Relaxed structures: I-42m Ag2BaGeS4(001) on F-43m BeTe(110)

3 cells of Ag2BaGeS4(001) on 6 of BeTe(110), with [100] along [1-1-2]; the film is strained by +1.5% and −4.3% in the plane and +2.3% along its normal. The learned potential PET-MAD placed the film on the substrate, for up to three pairs of terminations. DFT then relaxed up to 6 Å on each side of the interface, with the rest of the substrate held and the rest of the film rigid, and the same atoms of each slab alone.

The interface (36 Ag, 18 Ba, 60 Be, 18 Ge, 72 S and 60 Te atoms), relaxed in r2SCAN+rVV10:
264
Lattice="3.9915 5.6448 0 -15.966 11.2897 0 0 0 57.6" pbc="T T F"
Te 0.005 1.301 6.871
Te -7.978 6.946 6.871
Te -3.986 6.946 6.871
Te 0.005 6.946 6.871
Te -11.969 12.591 6.871
Te -7.978 12.591 6.871
Be -1.99 2.413 7.512
Be -9.974 8.058 7.512
Be -5.982 8.058 7.512
Be -1.99 8.058 7.512
Be -13.965 13.702 7.512
Be -9.974 13.702 7.512
Be 0.002 0.013 8.952
Te -5.985 4.237 9.035
Te -1.993 4.237 9.035
Te 1.998 4.237 9.035
Be -7.981 5.658 8.952
Be -3.989 5.658 8.952
Be 0.002 5.658 8.952
Te -13.968 9.882 9.035
Te -9.976 9.882 9.035
Te -5.985 9.882 9.035
Be -11.972 11.303 8.952
Be -7.981 11.303 8.952
Te 0.002 1.399 10.999
Be -1.994 2.812 11.025
Te -7.981 7.044 10.999
Te -3.989 7.044 10.999
Te 0.002 7.044 10.999
Be -9.977 8.457 11.025
Be -5.985 8.457 11.025
Be -1.994 8.457 11.025
Te -11.972 12.689 10.999
Te -7.981 12.689 10.999
Be -13.968 14.102 11.025
Be -9.977 14.102 11.025
Be 0 0 12.995
Te -5.987 4.234 12.995
Te -1.996 4.234 12.995
Te 1.996 4.234 12.995
Be -7.983 5.645 12.995
Be -3.991 5.645 12.995
Be 0 5.645 12.995
Te -13.97 9.879 12.995
Te -9.979 9.879 12.995
Te -5.987 9.879 12.995
Be -11.974 11.29 12.995
Be -7.983 11.29 12.995
Te 0 1.411 14.991
Be -1.996 2.822 14.991
Be 1.996 2.822 14.991
Te -7.983 7.056 14.991
Te -3.991 7.056 14.991
Te 0 7.056 14.991
Be -9.979 8.467 14.991
Be -5.987 8.467 14.991
Be -1.996 8.467 14.991
Te -11.974 12.701 14.991
Te -7.983 12.701 14.991
Be -9.979 14.112 14.991
Be 0 0 16.987
Te -5.987 4.234 16.987
Te -1.996 4.234 16.987
Te 1.996 4.234 16.987
Be -7.983 5.645 16.987
Be -3.991 5.645 16.987
Be 0 5.645 16.987
Te -13.97 9.879 16.987
Te -9.979 9.879 16.987
Te -5.987 9.879 16.987
Be -11.974 11.29 16.987
Be -7.983 11.29 16.987
Te 0 1.411 18.983
Be -1.996 2.822 18.983
Be 1.996 2.822 18.983
Te -7.983 7.056 18.983
Te -3.991 7.056 18.983
Te 0 7.056 18.983
Be -9.979 8.467 18.983
Be -5.987 8.467 18.983
Be -1.996 8.467 18.983
Te -11.974 12.701 18.983
Te -7.983 12.701 18.983
Be -9.979 14.112 18.983
Te 1.987 4.227 20.944
Be 0.009 5.67 20.948
Be -11.968 11.24 20.926
Be -11.967 16.896 20.928
Te -5.996 4.282 20.962
Te -1.982 4.26 20.959
Be -3.982 5.668 20.959
Te -9.983 9.838 21.031
Te -6.002 9.854 21.005
Be -7.982 11.276 21.024
Be -4.032 11.315 21.025
Te -9.973 15.478 20.958
Te -0.022 1.407 22.907
Te -3.963 7.14 22.921
Te 0.015 7.182 22.89
Te -11.991 12.672 22.905
Be -9.942 14.001 22.914
Be -13.987 14.069 22.892
Be -1.96 2.89 22.973
Be -6.041 8.449 23.031
Be -1.992 8.569 22.971
Te -8.039 7.029 23.081
Be -10.021 8.442 23.092
Te -7.969 12.587 23.114
Be 0.013 5.375 24.347
Be -12.045 16.526 24.409
Be -3.888 5.388 24.477
Be -12.014 10.891 24.454
Te 1.909 4.122 24.909
Te -10.05 15.372 24.891
Te -1.902 4.237 25.018
Te -5.895 4.289 24.995
Te -5.95 9.596 25.139
Be -4.086 11.174 25.07
Te -10.061 9.796 25.224
Be -7.887 11.071 25.181
S -8.059 6.38 27.08
S -7.874 11.973 27.117
Ag -8.562 14.298 27.169
Ag -3.393 9.581 27.489
S -2.985 2.454 27.707
Ag 2.039 5.978 27.815
S -2.636 7.278 27.84
S -12.873 15.147 28.003
S -13.304 10.765 28.174
Ge -5.951 11.878 28.308
Ge -0.785 7.778 28.937
Ba -5.455 6.951 28.95
Ba -10.383 10.967 28.998
Ba -0.014 3.245 29.052
Ge -11.12 15.678 29.194
S -5.886 10.052 29.618
S -9.966 7.904 29.772
S -5.054 4.022 30.14
S -0.485 6.094 30.357
S -10.754 13.803 30.359
Ag -3.552 9.867 30.482
S -15.549 11.764 30.511
Ag -8.28 13.669 30.612
Ag 1.944 6.124 30.898
Ag -2.869 5.128 31.046
Ag -7.863 8.957 31.124
Ag -13.082 12.745 31.054
S -3.589 7.468 31.692
S -12.298 10.44 31.716
S -1.78 2.973 31.802
S 1.821 3.627 31.771
S -7.084 6.698 31.75
S -8.766 11.155 31.784
Ge 0.043 3.292 33.031
Ge -5.279 7.056 33.031
Ba -0.625 7.998 33.034
Ge -10.601 10.819 33.031
Ba -5.947 11.761 33.034
Ba -11.269 15.524 33.034
S 0.308 1.503 34.299
S -0.223 5.08 34.3
S -5.014 5.267 34.299
S -5.545 8.843 34.3
S -10.336 9.03 34.299
S -10.867 12.607 34.3
Ag -2.617 5.178 35.072
Ag 2.036 6.118 35.084
Ag -7.939 8.941 35.072
Ag -3.286 9.882 35.084
Ag -13.261 12.705 35.072
Ag -8.608 13.645 35.084
S -2.837 2.702 35.857
S -8.159 6.466 35.857
S -2.404 7.653 35.861
S -13.482 10.229 35.857
S -7.726 11.417 35.861
S -13.048 15.18 35.861
Ba 0.04 3.294 37.125
Ba -5.282 7.057 37.125
Ge -0.622 7.996 37.122
Ba -10.604 10.82 37.125
Ge -5.944 11.76 37.122
Ge -11.267 15.523 37.122
S -4.88 4.139 38.392
S -0.357 6.207 38.39
S -10.202 7.903 38.392
S -5.679 9.971 38.39
S -15.524 11.666 38.392
S -11.001 13.734 38.39
Ag -2.62 5.178 39.175
Ag 2.04 6.119 39.163
Ag -7.942 8.941 39.175
Ag -3.282 9.882 39.163
Ag -13.264 12.704 39.175
Ag -8.604 13.645 39.163
S 1.819 3.643 39.948
S -3.503 7.406 39.948
S -8.825 11.17 39.948
S -1.738 2.949 39.952
S -7.06 6.713 39.952
S -12.382 10.476 39.952
Ge 0.043 3.292 41.213
Ge -5.279 7.056 41.213
Ba -0.625 7.998 41.217
Ge -10.601 10.819 41.213
Ba -5.947 11.761 41.217
Ba -11.269 15.524 41.217
S 0.308 1.503 42.481
S -0.223 5.08 42.483
S -5.014 5.267 42.481
S -5.545 8.843 42.483
S -10.336 9.03 42.481
S -10.867 12.607 42.483
Ag -2.617 5.178 43.255
Ag 2.036 6.118 43.267
Ag -7.939 8.941 43.255
Ag -3.286 9.882 43.267
Ag -13.261 12.705 43.255
Ag -8.608 13.645 43.267
S -2.837 2.702 44.039
S -8.159 6.466 44.039
S -2.404 7.653 44.043
S -13.482 10.229 44.039
S -7.726 11.417 44.043
S -13.048 15.18 44.043
Ba 0.04 3.294 45.308
Ba -5.282 7.057 45.308
Ge -0.622 7.996 45.305
Ba -10.604 10.82 45.308
Ge -5.944 11.76 45.305
Ge -11.267 15.523 45.305
S -4.869 4.151 46.555
S -0.365 6.195 46.551
S -10.191 7.914 46.555
S -5.687 9.958 46.551
S -15.513 11.677 46.555
S -11.009 13.721 46.551
Ag 2.041 6.113 47.32
Ag -3.281 9.877 47.32
Ag -8.603 13.64 47.32
Ag -2.619 5.177 47.497
Ag -7.941 8.941 47.497
Ag -13.263 12.704 47.497
S -1.703 2.922 48.186
S 1.793 3.669 48.193
S -7.025 6.686 48.186
S -3.529 7.432 48.193
S -12.347 10.449 48.186
S -8.851 11.195 48.193
Ba -0.618 7.993 49.257
Ba -5.94 11.757 49.257
Ba -11.262 15.52 49.257
Ge 0.043 3.291 49.535
Ge -5.279 7.054 49.535
Ge -10.601 10.818 49.535
S 0.34 1.449 50.724
S -0.258 5.13 50.732
S -4.982 5.212 50.724
Ag -2.621 5.171 50.69
Ag -7.943 8.934 50.69
S -5.58 8.893 50.732
S -10.304 8.976 50.724
Ag -13.265 12.697 50.69
S -10.902 12.656 50.732

The strained slab of I-42m Ag2BaGeS4(001) alone (36 Ag, 18 Ba, 18 Ge and 72 S atoms), relaxed in r2SCAN+rVV10:
144
Lattice="3.9915 5.6448 0 -15.966 11.2897 0 0 0 38.4" pbc="T T F"
S -2.788 2.675 7.638
S -8.11 6.439 7.638
S -2.463 7.651 7.643
S -13.433 10.204 7.64
S -7.784 11.416 7.643
S -13.106 15.177 7.644
Ag 2.033 6.104 7.69
Ag -3.29 9.868 7.689
Ag -8.612 13.633 7.689
Ge -0.629 7.989 8.83
Ge -5.95 11.752 8.831
Ge -11.272 15.516 8.833
Ba 0.034 3.288 9.096
Ba -5.289 7.052 9.096
Ba -10.61 10.816 9.096
S -4.851 4.117 10.184
S -0.395 6.222 10.191
S -10.173 7.88 10.184
S -5.717 9.986 10.192
S -15.496 11.643 10.187
S -11.039 13.749 10.194
Ag 2.034 6.112 10.813
Ag -3.287 9.873 10.813
Ag -8.609 13.636 10.811
Ag -2.626 5.168 11.088
Ag -7.947 8.931 11.093
Ag -13.27 12.694 11.101
S -1.739 2.926 11.807
S 1.815 3.651 11.803
S -7.06 6.689 11.807
S -3.507 7.414 11.803
S -12.382 10.451 11.807
S -8.828 11.177 11.804
Ge 0.04 3.289 13.064
Ge -5.282 7.052 13.064
Ba -0.628 7.994 13.067
Ge -10.604 10.815 13.064
Ba -5.95 11.757 13.067
Ba -11.272 15.52 13.067
S 0.306 1.5 14.332
S -0.226 5.076 14.333
S -5.016 5.263 14.332
S -5.548 8.84 14.333
S -10.338 9.026 14.332
S -10.87 12.603 14.333
Ag -2.619 5.174 15.105
Ag 2.034 6.114 15.117
Ag -7.941 8.938 15.105
Ag -3.288 9.878 15.117
Ag -13.263 12.701 15.105
Ag -8.61 13.641 15.117
S -2.84 2.699 15.89
S -8.162 6.462 15.89
S -2.406 7.65 15.893
S -13.484 10.225 15.89
S -7.728 11.413 15.893
S -13.05 15.176 15.893
Ba 0.038 3.29 17.158
Ba -5.284 7.053 17.158
Ge -0.625 7.993 17.155
Ba -10.606 10.816 17.158
Ge -5.947 11.756 17.155
Ge -11.269 15.519 17.155
S -4.883 4.136 18.425
S -0.36 6.204 18.423
S -10.205 7.899 18.425
S -5.682 9.967 18.423
S -15.527 11.662 18.425
S -11.004 13.73 18.423
Ag -2.623 5.174 19.208
Ag 2.037 6.115 19.196
Ag -7.945 8.937 19.208
Ag -3.285 9.878 19.196
Ag -13.267 12.7 19.208
Ag -8.607 13.642 19.196
S -1.741 2.946 19.985
S 1.817 3.639 19.981
S -7.063 6.709 19.985
S -3.505 7.403 19.981
S -12.385 10.472 19.985
S -8.827 11.166 19.981
Ge 0.04 3.289 21.246
Ge -5.282 7.052 21.246
Ba -0.628 7.994 21.25
Ge -10.604 10.815 21.246
Ba -5.95 11.757 21.25
Ba -11.272 15.52 21.25
S 0.306 1.5 22.514
S -0.226 5.076 22.516
S -5.016 5.263 22.514
S -5.548 8.84 22.516
S -10.338 9.026 22.514
S -10.87 12.603 22.516
Ag -2.619 5.174 23.288
Ag 2.034 6.114 23.299
Ag -7.941 8.938 23.288
Ag -3.288 9.878 23.299
Ag -13.263 12.701 23.288
Ag -8.61 13.641 23.299
S -2.84 2.699 24.072
S -8.162 6.462 24.072
S -2.406 7.65 24.076
S -13.484 10.225 24.072
S -7.728 11.413 24.076
S -13.05 15.176 24.076
Ba 0.038 3.29 25.341
Ba -5.284 7.053 25.341
Ge -0.625 7.993 25.338
Ba -10.606 10.816 25.341
Ge -5.947 11.756 25.338
Ge -11.269 15.519 25.338
S -4.872 4.147 26.587
S -0.368 6.191 26.584
S -10.194 7.91 26.587
S -5.69 9.954 26.584
S -15.516 11.674 26.587
S -11.012 13.717 26.584
Ag 2.038 6.11 27.353
Ag -3.283 9.873 27.353
Ag -8.605 13.636 27.353
Ag -2.622 5.173 27.53
Ag -7.944 8.937 27.53
Ag -13.266 12.7 27.53
S -1.706 2.918 28.219
S 1.79 3.665 28.226
S -7.028 6.682 28.219
S -3.532 7.428 28.226
S -12.35 10.445 28.219
S -8.854 11.192 28.226
Ba -0.621 7.99 29.29
Ba -5.943 11.753 29.29
Ba -11.265 15.516 29.29
Ge 0.041 3.287 29.568
Ge -5.281 7.051 29.568
Ge -10.603 10.814 29.568
Ag -2.623 5.167 30.723
Ag -7.945 8.93 30.723
Ag -13.267 12.694 30.723
S 0.338 1.445 30.757
S -0.26 5.126 30.765
S -4.984 5.208 30.757
S -5.582 8.889 30.765
S -10.306 8.972 30.757
S -10.904 12.652 30.765
